Relaxed structures: amorphous Si62Ti22Ca16 oxide

A learned potential made each cell by melting and quenching, and DFT then relaxed it at 0 K.

A cell of the glass, with its volume free (Ca6O66Si22Ti8), relaxed in r2SCAN+rVV10:
102
Lattice="11.1707 0 0 0 11.1707 0 0 0 11.1707" pbc="T T T"
O 0.555 8.482 0.001
O 9.394 0.88 0.126
O 8.195 5.067 0.051
Si 3.909 6.691 0.239
O 1.611 4.424 0.307
Si 10.137 8.31 0.496
O 9.164 9.588 0.504
O 4.097 10.428 0.491
O 4.153 5.167 0.701
O 0.654 0.54 1.17
Si 8.788 4.658 1.517
O 10.377 4.809 1.549
O 3.618 7.591 1.611
Ca 2.154 9.807 1.597
O 8.167 3.183 1.747
Ti 0.988 4.399 2.01
O 10.276 7.815 2.037
O 5.45 3.344 2.111
Si 4.321 4.507 2.184
O 6.841 1.08 2.362
Ca 5.331 10.691 2.353
Ca 8.778 11.018 2.365
Si 6.869 2.656 2.581
O 0.462 2.805 2.645
Si 0.528 1.202 2.736
O 8.116 5.604 2.666
O 2.887 4.109 2.79
O 5.592 8.369 3.028
O 4.913 5.769 3.097
O 1.156 5.977 3.074
Si 4.349 7.295 3.061
O 2.05 0.836 3.19
O 10.483 0.503 3.435
Ti 0.107 7.371 3.479
O 1.203 8.836 3.513
O 3.692 10.221 3.839
O 7.94 7.877 3.982
O 7.133 3.098 4.128
Si 8.434 6.323 4.066
O 3.401 7.479 4.326
Si 6.563 8.624 4.323
O 6.881 10.247 4.262
Si 2.874 0.308 4.49
O 9.978 6.467 4.467
Ca 2.417 5.372 4.967
O 3.792 1.464 5.149
Ti 2.327 8.919 5.159
O 7.584 5.658 5.312
O 1.884 10.683 5.486
O 4.864 3.882 5.644
Ti 6.692 3.996 5.595
O 5.953 8.185 5.712
O 1.112 7.521 5.795
O 7.743 1.075 5.901
Si 7.145 10.774 5.866
Si 3.691 2.808 6.102
O 2.297 3.522 6.058
O 8.237 9.653 6.355
O 3.339 8.836 6.726
O 5.775 10.612 6.698
O 11.139 5.539 6.874
Ca 7.741 7.347 6.978
O 7.329 3.325 7.102
Si 0.195 7.14 7.112
O 9.944 7.896 7.113
O 9.922 0.458 7.177
Ti 8.753 1.812 7.332
O 10.057 3.128 7.403
Ti 4.97 9.033 7.352
Ti 9.786 9.856 7.454
O 4.164 2.358 7.643
O 0.496 9.775 7.64
Si 10.685 4.466 8.003
O 5.557 7.342 7.984
O 2.421 0.474 8.282
O 0.861 7.266 8.611
Si 1.351 10.53 8.751
Si 3.403 1.598 8.862
O 0.84 4.276 8.909
O 9.522 5.174 8.909
O 7.978 1.269 8.962
Ca 6.171 2.891 9.014
O 8.873 9.779 9.02
O 4.885 9.693 9.091
O 5.58 4.928 9.197
Si 5.882 6.466 9.31
O 7.527 6.749 9.306
O 2.197 9.387 9.549
O 4.671 1.042 9.743
O 0.309 0.035 9.813
O 2.641 2.616 9.847
Si 1.513 7.96 9.906
Si 8.764 6.008 10.046
Si 1.323 3.485 10.206
Ti 8.286 10.984 10.212
Si 5.002 10.679 10.348
O 2.611 6.942 10.493
O 0.1 2.516 10.634
O 5.241 7.183 10.644
O 9.697 7.138 10.667
O 6.58 10.771 10.866
Si 10.985 0.99 11.008

A cell of the glass, with its volume free (Ca5O65Si22Ti8), relaxed in r2SCAN+rVV10:
100
Lattice="10.9344 0 0 0 10.9344 0 0 0 10.9344" pbc="T T T"
Si 6.245 3.523 0.086
Ti 8.756 5.683 0.148
O 2.228 5.98 0.163
O 5.28 10.92 0.192
O 2.492 0.453 0.368
O 7.289 4.683 0.399
O 5.917 7.756 0.386
O 4.854 4.076 0.697
Si 2.424 2.002 0.806
O 9.696 0.732 0.881
O 6.626 2.137 0.869
O 1.382 8.922 1.07
Ca 3.67 9.289 1.124
O 7.447 10.584 1.096
Si 6.147 0.669 1.411
O 9.652 4.382 1.356
O 8.197 6.952 1.43
O 1.032 2.477 1.552
O 9.707 9.112 1.577
Si 2.482 6.263 1.778
Si 6.654 7.319 1.774
Si 8.947 10.504 1.808
O 3.576 2.268 1.913
O 3.592 7.348 2.049
Si 4.135 3.787 2.121
Ti 0.431 8.329 2.328
O 2.938 4.796 2.386
O 6.061 5.974 2.442
O 1 6.585 2.417
O 6.335 8.611 2.721
O 5.675 0.57 2.903
Si 9.352 4.012 2.897
Si 0.735 2.108 3.118
O 1.191 0.552 3.171
O 7.737 3.782 3.18
O 10.13 2.63 3.319
O 5.218 3.736 3.381
Si 6.48 4.802 3.439
O 8.713 10.785 3.378
O 3.575 9.938 3.587
O 9.726 5.23 3.896
O 1.065 9.088 3.906
Si 2.046 10.355 4.02
Ti 5.359 9.34 4.053
O 1.644 2.853 4.228
Ca 6.279 1.855 4.781
O 6.736 5.478 4.863
Si 8.179 10.559 4.929
O 6.517 10.39 4.993
O 5.438 7.872 5.146
Si 10.265 5.618 5.37
O 10.517 7.231 5.425
O 2.207 0.095 5.508
O 8.67 9.097 5.458
O 8.388 1.012 5.679
O 0.624 4.722 5.692
Si 1.224 3.223 5.761
Si 6.057 6.55 5.877
O 0.23 2.011 6.321
Si 9.938 8.506 6.288
O 10.746 9.909 6.523
O 9.223 5.152 6.55
O 4.878 5.708 6.6
Ti 1.043 0.276 6.837
O 2.462 3.285 6.762
O 6.468 2.705 6.873
O 7.162 6.861 7.018
Ca 8.883 2.564 7.244
O 9.648 7.799 7.749
O 3.498 7.418 7.862
O 1.915 9.691 7.883
Ti 8.605 6.212 7.969
Si 4.363 6.059 8.079
Si 5.808 2.296 8.267
O 1.731 1.179 8.415
O 4.211 2.156 8.421
Ti 2.746 3.267 8.574
Si 2.493 8.376 8.635
O 6.486 0.847 8.697
O 3.619 4.821 8.731
O 1.008 4.688 9.072
O 5.542 6.388 9.132
O 1.236 7.455 9.123
O 6.173 9.003 9.078
O 8.884 4.912 9.227
O 9.719 1.85 9.346
O 6.279 3.325 9.434
Ti 1.962 10.782 9.628
O 7.988 7.18 9.753
Si 6.401 7.558 9.78
O 8.599 10.335 9.755
O 3.128 9.22 9.868
O 0.162 10.523 9.903
Ti 6.701 10.507 9.897
Si 1.091 6.029 9.956
Ca 10.061 8.462 10.057
Si 9.74 0.493 10.173
O 2.308 2.881 10.414
Ca 10.826 3.407 10.551
O 10.562 6.313 10.673

A cell of the glass, with its volume free (Ca6O64Si22Ti7), relaxed in r2SCAN+rVV10:
99
Lattice="11.1439 0 0 0 11.1439 0 0 0 11.1439" pbc="T T T"
Si 4.414 0.037 0.238
Si 6.134 2.661 0.16
O 6.692 7.572 0.344
Si 8.19 8.103 0.407
O 0.316 6.453 0.552
Ca 0.402 4.24 0.66
Si 4.202 5.139 0.669
O 3.278 8.028 0.672
O 5.035 3.706 0.776
O 2.688 4.765 1.008
Ti 4.941 7.924 1.022
O 7.273 2.336 1.276
Si 8.869 2.746 1.432
O 1.087 0.595 1.482
O 4.792 6.156 1.809
O 4.354 0.143 1.866
O 9.74 1.465 1.939
O 8.821 8.008 1.905
Ca 3.019 2.671 2.01
Ca 1.931 6.741 2.184
O 9.1 4.02 2.327
Si 0.111 1.411 2.525
O 5.148 8.865 2.61
O 0.838 2.847 2.715
Si 4.541 10.258 3.133
Si 8.58 7.735 3.471
O 3.198 4.186 3.638
Ca 7.804 4.889 3.818
O 7.147 7.167 3.829
O 0.091 0.564 3.88
O 3.137 10.169 3.926
O 9.517 6.467 4.022
Ca 5.032 6.783 4.037
O 2.999 7.583 4.03
O 0.861 5.843 4.134
O 4.616 2.156 4.218
O 0.783 9.063 4.178
O 5.612 10.89 4.162
O 9.201 9.01 4.265
O 5.706 4.639 4.502
Si 4.399 3.753 4.582
Si 2.359 8.903 4.628
Ca 1.423 3.875 5.011
Si 10.781 6.27 5.034
Si 10.575 9.087 5.1
Si 5.267 0.968 5.153
Si 0.162 0.596 5.49
O 6.687 1.514 5.698
O 8.202 3.723 5.75
O 10.606 2.015 5.891
O 1.663 0.505 6.004
O 10.791 7.675 5.951
O 10.494 10.421 6.001
O 3.755 3.852 6.115
O 10.484 5.013 6.082
O 4.281 0.597 6.348
O 2.479 8.935 6.279
Si 7.207 2.73 6.584
Ti 9.792 3.385 6.76
O 1.544 6.102 7.055
O 6.03 3.498 7.34
Ti 2.889 11.007 7.304
O 1.073 3.441 7.442
Si 4.57 4.161 7.499
O 8.355 2.227 7.633
O 4.728 5.757 7.743
Ti 1.64 7.813 7.682
Ti 0.419 5.142 8.216
O 1.049 9.584 8.274
O 2.392 1.152 8.442
O 4.181 10.134 8.399
O 9.846 3.995 8.519
O 3.769 3.524 8.739
O 2.97 7.457 8.814
Ti 2.077 2.903 8.917
O 9.589 10.038 8.864
O 6.882 10.162 8.866
Si 4.402 6.725 9.013
O 0.111 6.931 8.966
O 5.493 7.919 9.024
Si 5.42 9.53 9.194
Si 11.119 9.963 9.423
Ti 8.582 2.686 9.545
O 1.26 4.566 9.64
Si 8.256 10.48 9.693
O 8.371 0.94 9.96
O 6.924 3.272 10.016
O 0.316 0.268 10.075
O 4.502 5.862 10.381
Si 10.818 7.331 10.538
O 9.183 7.256 10.571
O 0.093 8.903 10.647
O 1.724 2.356 10.817
O 5.166 9.835 10.844
O 2.897 0.006 10.879
O 5.245 1.35 10.917
Si 1.48 0.766 11.06
O 9.524 3.115 11.081
O 8.231 9.683 11.099

A cell of the glass, with its volume free (Ca6O66Si22Ti8), relaxed in r2SCAN+rVV10:
102
Lattice="11.0708 0 0 0 11.0708 0 0 0 11.0708" pbc="T T T"
O 2.142 0.199 0.147
Ti 4.006 3.164 0.077
O 5.993 3.204 0.076
O 8.487 3.745 0.135
O 3.578 4.873 0.637
O 10.058 5.863 0.601
Si 3.482 0.522 1.107
O 9.938 1.912 1.069
Si 2.158 5.455 1.132
O 6.849 5.503 1.139
O 6.898 0.629 1.244
O 5.963 7.973 1.327
O 4.366 10.219 1.426
O 3.51 2.19 1.528
Ca 1.016 2.045 1.612
O 1.197 4.366 1.916
Si 6.935 6.862 2.04
O 8.514 7.382 2.028
Si 9.687 6.283 2.116
O 2.552 6.571 2.199
Si 5.163 9.062 2.234
O 2.417 0.445 2.482
Ca 8.471 2.903 2.684
Si 6.777 0.248 2.824
O 1.723 9.01 2.826
O 9.346 4.908 2.936
O 11.031 6.571 3.005
O 6.337 9.793 3.11
Si 2.64 7.771 3.245
O 4.193 8.229 3.228
O 5.593 1.19 3.409
O 8.237 0.573 3.474
Ti 0.208 4.742 3.474
Si 1.877 10.463 3.544
O 6.623 6.634 3.58
O 10.663 2.866 3.85
O 0.35 10.881 3.881
O 6.622 3.579 3.965
Si 5.609 2.447 4.444
Ti 9.65 10.775 4.441
O 3.087 10.42 4.643
O 4.132 3.147 4.657
Ca 5.182 5.374 4.7
O 2.246 7.295 4.74
O 1.442 4.62 4.777
O 9.098 9.309 5.058
Si 10.924 2.309 5.383
Ca 7.901 7.385 5.404
O 1.44 2.071 5.599
O 9.983 0.995 5.76
O 6.202 1.76 5.834
Ti 2.716 3.376 5.954
Ti 1.686 6.174 6.022
Si 3.573 9.942 6.107
O 10.851 5.975 6.214
O 4.423 8.591 6.193
O 6.005 6.619 6.27
O 3.232 5.219 6.359
O 10.302 3.316 6.492
O 2.137 9.753 6.805
O 4.545 11.017 6.856
Si 5.866 0.81 7.077
O 3.837 2.561 7.121
O 8.331 5.908 7.235
Si 5.304 7.668 7.252
O 5.998 4.212 7.364
Ti 10.001 4.937 7.428
O 7.247 11.038 7.408
O 1.787 7.211 7.642
O 6.631 8.571 7.729
Ca 9.024 1.634 7.799
O 1.568 3.888 7.774
Si 1.517 8.779 7.903
O 10.972 9.029 7.897
Si 4.973 3.163 8.074
Si 7.348 4.854 8.05
O 8.47 3.706 8.156
O 5.818 1.775 8.442
O 4.508 7.177 8.51
Si 7.206 9.806 8.546
O 1.566 0.916 8.736
Ca 3.042 5.728 8.961
O 8.706 9.529 9.049
Ti 1.188 2.69 9.061
O 10.651 5.498 9.079
O 4.256 3.817 9.322
Si 10.247 9.229 9.339
O 2.066 9.359 9.338
O 10.448 2.544 9.576
O 6.945 5.271 9.583
O 6.35 10.399 9.778
Si 1.471 10.8 9.844
O 8.149 1.456 10.019
O 10.929 10.51 10.082
O 10.539 7.909 10.219
Si 10.908 6.35 10.411
Ti 6.362 0.96 10.609
O 2.058 3.027 10.574
O 4.503 1.089 10.826
Si 9.299 2.376 10.753
O 1.426 6.105 10.864
Si 7.041 4.464 10.993

A cell of the glass, with its volume free (Ca5O65Si22Ti8), relaxed in r2SCAN+rVV10:
100
Lattice="11.1635 0 0 0 11.1635 0 0 0 11.1635" pbc="T T T"
O 6.984 7.61 0.022
O 6.702 10.3 0.24
O 10.672 6.675 0.336
Si 3.104 0.446 0.53
O 5.844 5.145 0.479
O 3.519 6.998 0.48
O 0.866 8.939 0.468
O 7.389 2.032 0.996
Si 6.641 8.854 0.974
O 1.423 4.809 1.064
Ca 3.901 4.891 1.386
O 4.398 0.752 1.48
O 1.872 11.089 1.51
O 5.254 8.634 1.756
Si 1.501 9.519 1.835
Si 3.925 7.678 1.9
Ca 10.665 0.727 2.064
O 7.86 8.943 2.074
O 2.732 8.7 2.408
O 0.445 2.626 2.534
Si 7.658 2.065 2.64
Ti 0.721 4.27 2.702
O 0.314 9.645 2.941
O 8.747 0.983 3.013
Si 4.709 1.163 3.011
O 4.088 6.536 3.028
O 8.1 3.566 3.117
O 6.144 1.843 3.228
O 3.552 2.276 3.338
O 10.358 5.054 3.323
O 8.019 6.194 3.29
Ti 8.21 7.959 3.5
O 2.287 4.498 3.776
Si 8.814 4.843 3.755
O 4.582 11.07 4.027
O 9.697 8.497 4.421
Si 2.886 3.17 4.499
O 0.543 0.347 4.679
Ti 11.026 9.85 4.759
O 7.238 8.468 4.984
O 1.695 2.533 5.35
Ca 3.453 6.061 5.313
O 8.793 4.815 5.395
O 4.065 3.726 5.508
Si 4.394 11.012 5.634
O 9.391 10.584 5.784
Si 0.763 1.375 5.948
O 3.119 10.048 5.873
O 4.238 1.365 6.133
Ti 8.519 8.854 6.141
O 10.39 1.863 6.244
O 0.656 9.22 6.303
O 5.63 10.356 6.429
O 9.253 7.195 6.596
O 2.422 7.52 6.639
Si 9.299 0.784 6.749
Si 8.621 5.688 6.728
O 7.839 1.457 6.848
Si 2.248 9.092 6.826
Si 4.41 2.811 6.859
O 1.512 4.947 6.951
O 5.494 7.78 7.072
O 1.402 0.667 7.222
O 7.084 5.685 7.159
O 4.363 5.505 7.35
Ca 0.351 6.746 7.304
O 5.853 2.928 7.569
Si 5.978 9.252 7.551
Si 5.682 6.274 7.709
O 7.596 9.257 7.664
O 9.583 5.161 7.942
O 3.239 3.047 7.958
O 9.635 0.2 8.212
Si 7.161 2.167 8.159
Si 1.942 4.062 8.19
O 2.644 9.288 8.432
O 3.647 0.551 8.604
O 0.93 2.863 8.666
O 8.229 3.174 8.854
O 5.196 9.535 8.943
Ti 1.942 1.371 8.966
Si 3.765 10.26 9.205
O 6.847 1.096 9.332
Si 9.021 4.491 9.35
O 5.7 6.449 9.326
Ca 3.294 6.929 9.384
O 2.143 4.931 9.573
O 0.919 7.098 9.574
Ti 10.316 10.728 9.725
O 0.808 0.125 9.808
O 10.169 8.892 9.824
O 8.025 5.503 10.083
O 10.355 4.259 10.241
Ti 0.591 5.336 10.714
Si 6.62 6.102 10.671
Si 0.027 7.955 10.66
O 2.652 1.687 10.789
O 3.496 10.275 10.802
Ti 7.518 0.684 10.992
O 9.348 0.331 11.093

A cell of the glass, with its volume free (Ca6O66Si22Ti8), relaxed in r2SCAN+rVV10:
102
Lattice="11.1779 0 0 0 11.1779 0 0 0 11.1779" pbc="T T T"
O 3.316 7.893 0.006
Si 3.225 11.107 0.128
Si 8.471 1.776 0.192
O 4.538 5.176 0.248
O 1.833 5.879 0.21
O 6.911 1.508 0.284
Si 9.689 4.378 0.541
O 5.845 8.211 0.55
O 1.937 10.193 0.508
O 0.061 3.948 0.634
O 3.32 1.426 0.703
O 4.494 10.276 0.734
O 9.109 0.386 0.795
Si 8.023 6.736 0.814
Si 10.7 11.109 0.791
Ca 6.089 3.638 0.866
Ca 6.897 10.484 0.936
O 8.431 8.283 0.961
Si 4.349 8.638 0.977
O 8.695 3.195 1.078
O 9.387 5.854 1.136
Ca 1.22 8.042 1.136
Si 1.351 4.754 1.235
O 10.694 9.591 1.304
O 2.518 3.717 1.594
O 0.227 1.094 1.692
O 6.933 5.993 1.824
Si 3.201 2.336 2.041
O 3.744 8.471 2.517
O 4.696 2.593 2.619
O 0.841 5.558 2.562
Ti 9.279 8.788 2.676
O 6.304 0.223 2.947
O 2.285 1.636 3.181
Si 0.636 1.669 3.162
O 0.151 3.189 3.391
Si 6.792 6.6 3.352
O 7.773 7.859 3.445
O 9.13 10.367 3.406
O 5.233 6.807 3.726
O 10.705 8.441 3.705
Ti 5.64 1.446 3.872
Si 0.162 4.766 3.865
O 9.775 5.22 3.918
Si 4.271 8.062 4.037
O 0.078 0.706 4.306
O 7.212 5.423 4.375
O 5.188 9.261 4.642
Ti 10.646 10.167 4.573
O 6.922 2.478 4.678
Si 8.671 5.383 5.066
O 0.888 5.105 5.198
O 3.16 7.679 5.161
O 1.257 9.727 5.236
O 4.813 0.635 5.371
O 8.845 6.799 5.876
Si 5.08 10.286 5.883
O 8.586 4.059 6.007
Si 7.614 2.763 6.097
O 9.703 10.272 6.101
Ti 2.196 8.907 6.403
Ca 2.456 5.468 6.476
O 8.471 1.479 6.552
O 3.733 9.947 6.732
O 6.341 10.182 6.894
O 2.501 3.219 6.951
Si 9.363 0.266 7.146
Ca 2.712 0.828 7.233
O 6.471 3.148 7.256
O 1.548 7.43 7.445
Si 8.816 7.184 7.45
O 10.761 0.885 7.721
O 10.134 7.997 7.934
O 1.453 10.056 7.909
O 8.965 5.648 8.037
O 7.409 7.637 8.094
O 10.671 3.534 8.196
O 8.488 10.756 8.329
Si 6.872 10.668 8.359
Si 2.782 3.304 8.526
O 4.167 2.38 8.628
Si 5.795 2.466 8.648
Ca 6.78 5.249 8.614
Si 0.37 7.482 8.573
O 6.255 0.942 8.652
Si 10.142 4.888 8.835
O 3.026 4.847 8.972
O 0.166 5.941 9.045
Ti 10.969 1.977 9.13
O 5.011 6.896 9.241
O 1.646 2.377 9.293
O 6.456 9.745 9.62
Ti 1.358 10.156 9.688
O 3.062 11.053 9.68
O 6.244 3.5 9.772
Ti 6.354 7.88 9.82
O 0.784 8.361 9.881
O 9.349 1.999 10.018
O 9.324 4.557 10.17
O 0.037 0.164 10.374
Ti 3.533 6.053 10.431
O 7.45 6.482 10.492
